Relaxed surfaces of Ba3SiSe5 (I4/mcm)

Miller indices refer to the conventional cell with roughly a = 8.9 Å, c = 13.6 Å. A slab's termination, or an adsorbate's site, needn't be the most stable one. Unless it was free, the lattice is the bulk crystal's, which may come from another functional.

A (112) slab (18 Ba, 30 Se and 6 Si atoms), relaxed in r2SCAN:
54
Lattice="9.44 0 0 0 12.446 0 0 0 29.8382" pbc="T T F"
Se 9.267 9.238 8.095
Ba 6.578 11.224 8.374
Ba 1.05 6.232 8.618
Se 7.599 1.442 9.35
Se 7.6 5.014 9.446
Ba 4.839 3.181 9.532
Se 1.516 3.186 9.626
Se 3.851 6.285 10.016
Se 4.226 12.348 10.068
Si 8.746 3.196 10.152
Si 8.84 9.257 10.309
Se 6.612 9.203 10.737
Ba 3.339 9.356 10.996
Se 0.268 11.058 11.34
Se 0.367 7.545 11.439
Ba 2.04 1.026 12.387
Se 8.779 3.08 12.424
Ba 2.09 5.103 12.621
Ba 6.848 6.251 12.577
Se 4.92 3.126 12.689
Ba 6.836 12.419 12.652
Se 3.777 7.572 13.908
Se 3.691 11.136 13.974
Ba 0.751 9.361 14.21
Se 6.963 9.436 14.565
Se 0 0 14.919
Se 0 6.223 14.919
Si 4.745 9.36 14.886
Si 4.695 3.086 14.953
Se 2.477 3.01 15.273
Ba 8.689 3.085 15.629
Se 5.749 1.31 15.865
Se 5.663 4.874 15.93
Se 4.52 9.32 17.149
Ba 2.604 0.027 17.186
Ba 7.35 7.343 17.217
Ba 2.592 6.195 17.261
Se 0.661 9.366 17.414
Ba 7.4 11.42 17.451
Se 9.073 4.901 18.399
Se 9.172 1.388 18.498
Ba 6.101 3.09 18.842
Se 2.828 3.243 19.101
Si 0.6 3.189 19.53
Si 0.694 9.25 19.687
Se 5.214 0.097 19.771
Se 5.589 6.161 19.822
Se 7.924 9.26 20.212
Ba 4.601 9.265 20.306
Se 1.84 7.432 20.392
Se 1.841 11.004 20.488
Ba 8.39 6.214 21.22
Ba 2.862 1.221 21.464
Se 0.173 3.208 21.744
